Relaxed structures from a DFT study of atomic O adsorbed on Mo(110) precovered with 4.5 N(CH3)2 per nm²

They can include metastable forms and reference structures, such as a clean host or a free molecule. Learned potentials proposed many of the starting structures, and made any amorphous part.

A slab (C10H30Mo64N5O), relaxed in rev-vdW-DF2 with the first 32 atoms held:
110
Lattice="10.9074 0 0 -3.6358 10.2836 0 0 0 22.5" pbc="T T F"
Mo 0 0 6
Mo 2.727 0 6
Mo 5.454 0 6
Mo 8.181 0 6
Mo -0.909 2.571 6
Mo 1.818 2.571 6
Mo 4.545 2.571 6
Mo 7.272 2.571 6
Mo -1.818 5.142 6
Mo 0.909 5.142 6
Mo 3.636 5.142 6
Mo 6.363 5.142 6
Mo -2.727 7.713 6
Mo 0 7.713 6
Mo 2.727 7.713 6
Mo 5.454 7.713 6
Mo 0.909 1.285 8.226
Mo 3.636 1.285 8.226
Mo 6.363 1.285 8.226
Mo 9.089 1.285 8.226
Mo 0 3.856 8.226
Mo 2.727 3.856 8.226
Mo 5.454 3.856 8.226
Mo 8.181 3.856 8.226
Mo -0.909 6.427 8.226
Mo 1.818 6.427 8.226
Mo 4.545 6.427 8.226
Mo 7.272 6.427 8.226
Mo -1.818 8.998 8.226
Mo 0.909 8.998 8.226
Mo 3.636 8.998 8.226
Mo 6.363 8.998 8.226
Mo 8.19 0.003 10.448
Mo 4.543 2.575 10.443
Mo -1.798 5.117 10.447
Mo -2.72 7.7 10.434
Mo 2.764 7.703 10.445
Mo 1.837 10.269 10.448
Mo 2.685 0.014 10.489
Mo -0.896 2.564 10.477
Mo 1.78 2.573 10.503
Mo 7.262 2.577 10.469
Mo 3.647 5.126 10.456
Mo 6.359 5.133 10.477
Mo 0.891 5.157 10.457
Mo -0.026 7.732 10.483
Mo 5.438 7.716 10.462
Mo -3.59 10.265 10.493
Mo 6.397 1.215 12.549
Mo 3.631 1.294 12.55
Mo 9.116 1.254 12.547
Mo 7.295 6.462 12.519
Mo 0.982 8.973 12.523
Mo 2.855 3.818 12.566
Mo 1.83 6.353 12.599
Mo 6.424 9.015 12.554
Mo 8.118 3.79 12.686
Mo -0.103 3.859 12.735
Mo 5.439 3.881 12.68
Mo -0.938 6.517 12.655
Mo 4.571 6.466 12.699
Mo 3.59 8.934 12.703
Mo 0.912 1.378 12.93
Mo -1.845 9.054 12.913
O 0.438 5.536 13.817
H 3.986 0.513 14.44
N 6.631 3.574 14.482
N -1.366 7.584 14.509
N 4.161 7.737 14.482
N 1.818 0.24 14.578
H 6.953 1.414 14.578
N 0.315 2.809 14.58
H 7.568 6.831 14.732
H 6.128 8.557 14.725
H 9.307 1.929 14.907
H 2.261 3.649 14.908
H 2.29 6.799 14.912
H 0.583 8.34 14.912
C 3.104 0.686 15.134
H 6.142 5.556 15.064
C 6.598 2.29 15.188
C -2.388 6.901 15.296
C 5.231 8.284 15.319
C -0.885 2.608 15.408
C 1.307 3.455 15.446
C 3.135 7.277 15.428
C -0.234 7.787 15.413
H 7.166 10.174 15.393
H 3.089 1.733 15.465
C 6.287 4.567 15.515
H 5.593 2.073 15.593
H 9.502 3.567 15.605
H -2.059 5.881 15.569
C 0.93 0.009 15.728
H 0.18 6.818 15.747
H 0.935 4.431 15.806
H 4.892 9.186 15.865
H 3.407 0.068 16
H 7.311 2.286 16.041
H 5.337 4.29 16.015
H 2.733 8.117 16.031
H 3.563 6.528 16.126
H 5.582 7.541 16.066
H 8.269 7.44 16.233
H 1.546 2.833 16.328
H 7.072 4.622 16.297
H -0.542 8.352 16.311
H -2.401 9.392 16.287
H 0.975 0.854 16.436
H -0.632 2.158 16.388

A slab (C10H30Mo64N5O), relaxed in rev-vdW-DF2 with the first 32 atoms held:
110
Lattice="10.9074 0 0 -3.6358 10.2836 0 0 0 22.5" pbc="T T F"
Mo 0 0 6
Mo 2.727 0 6
Mo 5.454 0 6
Mo 8.181 0 6
Mo -0.909 2.571 6
Mo 1.818 2.571 6
Mo 4.545 2.571 6
Mo 7.272 2.571 6
Mo -1.818 5.142 6
Mo 0.909 5.142 6
Mo 3.636 5.142 6
Mo 6.363 5.142 6
Mo -2.727 7.713 6
Mo 0 7.713 6
Mo 2.727 7.713 6
Mo 5.454 7.713 6
Mo 0.909 1.285 8.226
Mo 3.636 1.285 8.226
Mo 6.363 1.285 8.226
Mo 9.089 1.285 8.226
Mo 0 3.856 8.226
Mo 2.727 3.856 8.226
Mo 5.454 3.856 8.226
Mo 8.181 3.856 8.226
Mo -0.909 6.427 8.226
Mo 1.818 6.427 8.226
Mo 4.545 6.427 8.226
Mo 7.272 6.427 8.226
Mo -1.818 8.998 8.226
Mo 0.909 8.998 8.226
Mo 3.636 8.998 8.226
Mo 6.363 8.998 8.226
Mo -0.885 2.541 10.442
Mo -1.793 5.134 10.449
Mo 6.358 5.152 10.445
Mo 2.72 7.726 10.432
Mo 1.841 10.264 10.436
Mo 1.798 2.566 10.477
Mo 4.568 2.566 10.455
Mo 7.266 2.573 10.459
Mo 0.91 5.145 10.457
Mo 3.645 5.144 10.459
Mo -0.023 7.731 10.486
Mo 5.427 7.728 10.483
Mo 8.143 7.755 10.477
Mo -3.599 10.234 10.504
Mo -0.904 10.278 10.472
Mo 4.556 10.266 10.491
Mo 3.645 1.246 12.532
Mo 9.14 1.263 12.536
Mo 2.842 3.803 12.545
Mo 8.241 3.846 12.505
Mo 7.251 6.429 12.528
Mo -0.966 6.43 12.562
Mo 1.789 6.378 12.62
Mo 4.522 6.385 12.566
Mo 0.956 1.355 12.704
Mo 6.417 1.374 12.694
Mo 5.451 3.857 12.688
Mo 0.933 8.944 12.664
Mo 3.575 9.033 12.656
Mo -0.019 3.819 12.755
Mo -1.822 8.95 12.908
Mo 6.299 8.98 12.918
O 0.381 5.526 13.84
N 0.641 2.704 14.513
N 6.164 2.87 14.488
H 8.271 3.438 14.544
N 4.625 8.909 14.533
N -0.192 9.094 14.519
H 3.172 0.933 14.605
H 7.212 6.439 14.628
N 7.697 8.576 14.567
H 2.573 3.709 14.65
H 4.843 6.774 14.768
H 7.947 0.687 14.922
H 9.697 1.845 15.082
H 4.19 2.5 15.141
C 3.609 0.09 15.201
H 0.679 0.275 15.242
C 7.353 3.368 15.177
H 0.008 7.059 15.167
C 7.711 7.254 15.216
C 1.718 3.343 15.269
C 4.482 7.677 15.317
H 4.669 0.283 15.429
C 4.268 10.002 15.45
C -0.409 2.462 15.512
C 5.144 2.83 15.547
H -2.181 6.911 15.466
C 0.117 8.08 15.544
H 7.171 4.357 15.639
H 3.428 7.506 15.606
C -3.147 9.562 15.655
H 1.343 4.236 15.803
H 3.234 9.875 15.83
H -0.836 3.415 15.878
H 1.163 8.2 15.895
H 2.163 2.647 16.007
H 7.662 2.672 15.985
H 4.998 3.837 15.988
H 3.04 0.138 16.153
H 7.118 7.277 16.151
H 5.087 7.716 16.246
H 6.817 9.582 16.228
H 4.939 10.041 16.331
H 0 1.927 16.392
H 5.453 2.15 16.367
H -0.534 8.211 16.432
H -2.339 9.309 16.363

A slab (C10H30Mo64N5O), relaxed in rev-vdW-DF2 with the first 32 atoms held:
110
Lattice="10.9074 0 0 -3.6358 10.2836 0 0 0 22.5" pbc="T T F"
Mo 0 0 6
Mo 2.727 0 6
Mo 5.454 0 6
Mo 8.181 0 6
Mo -0.909 2.571 6
Mo 1.818 2.571 6
Mo 4.545 2.571 6
Mo 7.272 2.571 6
Mo -1.818 5.142 6
Mo 0.909 5.142 6
Mo 3.636 5.142 6
Mo 6.363 5.142 6
Mo -2.727 7.713 6
Mo 0 7.713 6
Mo 2.727 7.713 6
Mo 5.454 7.713 6
Mo 0.909 1.285 8.226
Mo 3.636 1.285 8.226
Mo 6.363 1.285 8.226
Mo 9.089 1.285 8.226
Mo 0 3.856 8.226
Mo 2.727 3.856 8.226
Mo 5.454 3.856 8.226
Mo 8.181 3.856 8.226
Mo -0.909 6.427 8.226
Mo 1.818 6.427 8.226
Mo 4.545 6.427 8.226
Mo 7.272 6.427 8.226
Mo -1.818 8.998 8.226
Mo 0.909 8.998 8.226
Mo 3.636 8.998 8.226
Mo 6.363 8.998 8.226
Mo 10.897 0.001 10.445
Mo 7.261 2.586 10.444
Mo 6.384 5.126 10.446
Mo 0.01 7.707 10.442
Mo 2.739 7.718 10.449
Mo 8.156 7.729 10.45
Mo -0.893 10.274 10.441
Mo 1.783 2.595 10.475
Mo 4.518 2.59 10.463
Mo 9.989 2.59 10.489
Mo 0.94 5.108 10.516
Mo 3.646 5.124 10.472
Mo 9.092 5.129 10.498
Mo 5.463 7.712 10.476
Mo 1.834 10.262 10.46
Mo 4.567 10.277 10.456
Mo 0.899 1.289 12.543
Mo 6.369 1.31 12.523
Mo 4.491 6.387 12.53
Mo -1.729 9.011 12.546
Mo 9.103 1.248 12.562
Mo 3.644 1.275 12.55
Mo 1.791 6.324 12.589
Mo -0.96 6.503 12.56
Mo 5.477 3.796 12.681
Mo 8.142 3.938 12.682
Mo 7.314 6.515 12.719
Mo 3.631 8.895 12.677
Mo 6.338 9.007 12.669
Mo 0.975 9.076 12.676
Mo 2.773 3.691 12.959
Mo -0.049 3.833 12.999
O 0.316 5.712 13.867
N 4.364 3.904 14.535
N 7.025 7.985 14.484
N 2.345 9.039 14.458
H 0.736 1.187 14.569
N 1.367 3.302 14.639
N 9.188 3.727 14.56
H -1.736 8.383 14.589
H 6.351 0.861 14.712
H 9.241 1.569 14.747
H 4.192 6.024 14.696
H 2.144 6.964 14.876
H 4.418 1.845 15.012
H -1.743 5.795 15.062
H 4.986 7.809 15.057
C 1.309 1.938 15.186
C -2.674 8.402 15.206
C 8.977 2.493 15.318
C 4.535 5.146 15.286
C 2.548 10.218 15.299
H 2.301 1.512 15.403
C 2.164 7.928 15.401
C 4.623 2.817 15.485
C 8.924 4.823 15.509
C 5.964 8.017 15.508
H 7.926 2.4 15.647
H 1.606 5.218 15.554
H 5.592 5.292 15.567
H -2.793 9.406 15.653
H 5.679 2.825 15.822
C 1.444 4.177 15.827
H 7.856 4.827 15.803
H 3.445 10.091 15.94
H 5.311 0.122 15.957
H -2.44 7.694 16.029
H 1.213 8.032 15.959
H 5.911 9.022 15.973
H 0.722 1.924 16.125
H 2.991 7.888 16.14
H 9.617 2.462 16.223
H 3.921 5.171 16.208
H 6.166 7.287 16.318
H 3.989 2.913 16.388
H 0.507 4.118 16.408
H -1.382 4.71 16.432
H 2.256 3.841 16.493

A slab (C10H30Mo64N5O), relaxed in rev-vdW-DF2 with the first 32 atoms held:
110
Lattice="10.9074 0 0 -3.6358 10.2836 0 0 0 22.5" pbc="T T F"
Mo 0 0 6
Mo 2.727 0 6
Mo 5.454 0 6
Mo 8.181 0 6
Mo -0.909 2.571 6
Mo 1.818 2.571 6
Mo 4.545 2.571 6
Mo 7.272 2.571 6
Mo -1.818 5.142 6
Mo 0.909 5.142 6
Mo 3.636 5.142 6
Mo 6.363 5.142 6
Mo -2.727 7.713 6
Mo 0 7.713 6
Mo 2.727 7.713 6
Mo 5.454 7.713 6
Mo 0.909 1.285 8.226
Mo 3.636 1.285 8.226
Mo 6.363 1.285 8.226
Mo 9.089 1.285 8.226
Mo 0 3.856 8.226
Mo 2.727 3.856 8.226
Mo 5.454 3.856 8.226
Mo 8.181 3.856 8.226
Mo -0.909 6.427 8.226
Mo 1.818 6.427 8.226
Mo 4.545 6.427 8.226
Mo 7.272 6.427 8.226
Mo -1.818 8.998 8.226
Mo 0.909 8.998 8.226
Mo 3.636 8.998 8.226
Mo 6.363 8.998 8.226
Mo 2.724 0.001 10.444
Mo 9.971 2.586 10.447
Mo 2.719 7.703 10.439
Mo 1.834 10.272 10.447
Mo 1.809 2.588 10.479
Mo 4.512 2.595 10.473
Mo 7.229 2.59 10.45
Mo -1.8 5.123 10.463
Mo 0.905 5.132 10.507
Mo 3.664 5.099 10.504
Mo 6.384 5.119 10.457
Mo -2.709 7.725 10.482
Mo -0.016 7.735 10.459
Mo 5.446 7.724 10.461
Mo -3.615 10.278 10.456
Mo 4.555 10.264 10.463
Mo 3.603 1.287 12.543
Mo 6.386 1.286 12.533
Mo 9.081 1.331 12.518
Mo 4.515 6.382 12.544
Mo 7.182 6.459 12.523
Mo 0.969 8.993 12.539
Mo 0.905 1.261 12.559
Mo 1.838 6.43 12.55
Mo 8.194 3.826 12.749
Mo 0.046 3.904 12.694
Mo 6.341 8.925 12.701
Mo -1.85 9.01 12.69
Mo 3.67 9.071 12.69
Mo -0.915 6.537 12.756
Mo 2.712 3.796 12.93
Mo 5.459 3.813 12.915
O -1.341 4.835 13.873
H 4.434 1.169 14.44
N 6.976 3.992 14.534
N -1.174 8.043 14.513
N 5.012 9.033 14.469
N 4.082 3.327 14.582
N 1.195 3.947 14.556
H 0.976 8.428 14.586
H 6.869 6.12 14.654
H 8.99 0.847 14.769
H 1.522 6.044 14.837
H 4.761 6.945 14.813
H 0.975 1.854 14.95
H 7.01 1.934 15.045
H 7.707 7.858 15.117
C 4.078 1.974 15.153
C 0.043 8.468 15.211
C 1.053 5.175 15.349
C 7.163 5.238 15.269
C 5.17 10.201 15.342
C 0.82 2.836 15.441
H 3.86 5.266 15.413
C 4.823 7.896 15.375
C 7.245 2.913 15.49
H -0.01 5.414 15.527
H 3.099 1.696 15.573
H 8.213 5.349 15.583
C -2.215 8.053 15.555
H -0.066 9.483 15.635
H -0.249 2.91 15.721
C 4.015 4.232 15.739
H 8.311 2.91 15.793
H 7.903 0.085 15.963
H 4.83 1.877 15.961
H 0.283 7.777 16.046
H 3.886 8.005 15.958
H -2.259 9.047 16.043
H 6.04 10.067 16.018
H 5.663 7.798 16.093
H 6.515 5.306 16.164
H 4.939 4.172 16.336
H 1.558 5.087 16.328
H -2 7.303 16.343
H 1.409 2.838 16.381
H 6.646 3.039 16.415
H 3.19 3.945 16.411

A slab (C10H30Mo64N5O), relaxed in rev-vdW-DF2 with the first 32 atoms held:
110
Lattice="10.9074 0 0 -3.6358 10.2836 0 0 0 22.5" pbc="T T F"
Mo 0 0 6
Mo 2.727 0 6
Mo 5.454 0 6
Mo 8.181 0 6
Mo -0.909 2.571 6
Mo 1.818 2.571 6
Mo 4.545 2.571 6
Mo 7.272 2.571 6
Mo -1.818 5.142 6
Mo 0.909 5.142 6
Mo 3.636 5.142 6
Mo 6.363 5.142 6
Mo -2.727 7.713 6
Mo 0 7.713 6
Mo 2.727 7.713 6
Mo 5.454 7.713 6
Mo 0.909 1.285 8.226
Mo 3.636 1.285 8.226
Mo 6.363 1.285 8.226
Mo 9.089 1.285 8.226
Mo 0 3.856 8.226
Mo 2.727 3.856 8.226
Mo 5.454 3.856 8.226
Mo 8.181 3.856 8.226
Mo -0.909 6.427 8.226
Mo 1.818 6.427 8.226
Mo 4.545 6.427 8.226
Mo 7.272 6.427 8.226
Mo -1.818 8.998 8.226
Mo 0.909 8.998 8.226
Mo 3.636 8.998 8.226
Mo 6.363 8.998 8.226
Mo 5.442 0.001 10.441
Mo 1.803 2.574 10.441
Mo -1.794 5.132 10.434
Mo 0.938 5.128 10.446
Mo -0.009 7.725 10.44
Mo -3.608 10.27 10.438
Mo 4.531 2.598 10.498
Mo 7.236 2.605 10.493
Mo 9.967 2.603 10.474
Mo 3.664 5.104 10.462
Mo 6.392 5.103 10.505
Mo 2.705 7.726 10.478
Mo 5.443 7.707 10.464
Mo 8.168 7.741 10.485
Mo -0.868 10.265 10.476
Mo 4.565 10.267 10.464
Mo 0.912 1.294 12.529
Mo 3.639 1.263 12.55
Mo 6.363 1.287 12.538
Mo 9.133 1.252 12.517
Mo -0.896 6.412 12.512
Mo 1.825 6.43 12.53
Mo 7.361 6.326 12.556
Mo 4.633 6.44 12.627
Mo 3.613 9.032 12.58
Mo 0.022 3.804 12.673
Mo 2.708 3.921 12.665
Mo -1.834 8.933 12.702
Mo 6.398 9.07 12.763
Mo 5.385 3.868 12.933
Mo 8.176 3.892 12.941
Mo 0.911 8.995 12.873
O 4.928 8.07 13.839
H 7.159 1.32 14.501
N -1.102 4.027 14.513
N -3.156 8.968 14.494
N 6.768 3.455 14.593
N 3.735 3.89 14.554
H -1.035 6.184 14.67
H 7.63 6.855 14.751
H 0.745 0.772 14.854
H 3.751 1.764 14.872
H 3.702 6.006 14.904
N 1.185 8.876 14.874
H 9.695 1.972 15.032
H 3.223 9.471 14.999
C 6.792 2.119 15.202
C -0.856 5.261 15.266
C 7.523 7.792 15.336
H -0.805 8.323 15.267
C 3.49 2.71 15.394
C 3.452 5.057 15.41
H 6.362 5.394 15.353
C -3.126 10.121 15.399
C -0.934 2.936 15.483
H 5.816 1.829 15.617
H 0.186 5.3 15.635
C 2.403 9.097 15.633
H 2.424 2.648 15.686
C 6.641 4.399 15.716
H 2.377 5.097 15.679
H 0.118 2.863 15.823
H 6.51 7.812 15.779
C 0.125 8.53 15.808
H 6.808 10.264 15.91
H 7.533 2.06 16.021
H -1.533 5.356 16.14
H 2.755 8.155 16.103
H -2.641 7.721 16.155
H -2.345 9.99 16.175
H 4.089 2.74 16.328
H 7.584 4.465 16.286
H 9.349 3.108 16.382
H 5.862 4.058 16.42
H 4.028 5.017 16.354
H 0.398 7.646 16.422
H 2.235 9.832 16.448
H -0.056 9.371 16.51

A slab (C10H30Mo64N5), relaxed in rev-vdW-DF2 with the first 32 atoms held:
109
Lattice="10.9074 0 0 -3.6358 10.2836 0 0 0 22.5" pbc="T T F"
Mo 0 0 6
Mo 2.727 0 6
Mo 5.454 0 6
Mo 8.181 0 6
Mo -0.909 2.571 6
Mo 1.818 2.571 6
Mo 4.545 2.571 6
Mo 7.272 2.571 6
Mo -1.818 5.142 6
Mo 0.909 5.142 6
Mo 3.636 5.142 6
Mo 6.363 5.142 6
Mo -2.727 7.713 6
Mo 0 7.713 6
Mo 2.727 7.713 6
Mo 5.454 7.713 6
Mo 0.909 1.285 8.226
Mo 3.636 1.285 8.226
Mo 6.363 1.285 8.226
Mo 9.089 1.285 8.226
Mo 0 3.856 8.226
Mo 2.727 3.856 8.226
Mo 5.454 3.856 8.226
Mo 8.181 3.856 8.226
Mo -0.909 6.427 8.226
Mo 1.818 6.427 8.226
Mo 4.545 6.427 8.226
Mo 7.272 6.427 8.226
Mo -1.818 8.998 8.226
Mo 0.909 8.998 8.226
Mo 3.636 8.998 8.226
Mo 6.363 8.998 8.226
Mo 8.187 0.007 10.443
Mo 4.543 2.573 10.45
Mo -1.8 5.127 10.436
Mo 0.89 5.157 10.44
Mo -2.709 7.697 10.446
Mo 2.685 0.019 10.488
Mo -0.897 2.575 10.492
Mo 1.791 2.58 10.489
Mo 7.258 2.579 10.472
Mo 3.649 5.123 10.452
Mo 6.359 5.129 10.474
Mo -0.035 7.735 10.47
Mo 2.748 7.707 10.461
Mo 5.442 7.715 10.463
Mo -3.586 10.267 10.502
Mo 1.833 10.27 10.45
Mo 9.103 1.245 12.548
Mo 3.625 1.31 12.547
Mo 1.798 6.415 12.527
Mo 7.297 6.449 12.522
Mo 0.935 8.987 12.537
Mo 6.409 9.024 12.548
Mo 6.389 1.208 12.55
Mo 2.769 3.873 12.56
Mo 8.087 3.799 12.701
Mo -0.107 3.873 12.662
Mo 5.423 3.886 12.681
Mo -0.86 6.436 12.666
Mo 4.614 6.463 12.683
Mo 3.59 8.938 12.698
Mo 0.924 1.362 12.923
Mo -1.811 9.026 12.916
H 3.933 0.565 14.483
N 0.289 2.869 14.535
N 6.605 3.565 14.49
N -1.356 7.479 14.502
N 4.103 7.677 14.463
N 1.779 0.21 14.581
H 6.938 1.407 14.586
H 7.533 6.813 14.686
H 2.23 6.68 14.769
H 6.028 8.534 14.792
H 9.301 1.948 14.871
H 2.245 3.683 14.884
H 0.569 8.244 14.978
H 6.101 5.544 15.073
C 3.047 0.653 15.179
C 6.579 2.28 15.197
C 8.477 6.857 15.27
C 3.056 7.148 15.341
C -0.906 2.649 15.365
C 1.272 3.536 15.399
C -0.252 7.676 15.446
C 5.134 8.212 15.358
H 7.109 10.141 15.356
H 9.455 3.596 15.549
C 6.24 4.553 15.522
H 2.988 1.676 15.58
H 5.575 2.057 15.601
H 8.751 5.833 15.581
H 0.909 4.534 15.713
C -2.772 10.275 15.713
H 0.159 6.706 15.789
H 4.754 9.084 15.928
H 7.292 2.282 16.049
H 5.284 4.27 16.005
H 3.467 6.364 16.009
H 2.608 7.944 15.97
H -0.279 10.27 16.006
H 5.477 7.449 16.088
H 8.217 7.435 16.181
H -0.645 2.213 16.349
H 1.474 2.95 16.319
H 7.012 4.605 16.318
H -0.596 8.222 16.348
H -2.469 9.391 16.299
H 0.885 0.854 16.402
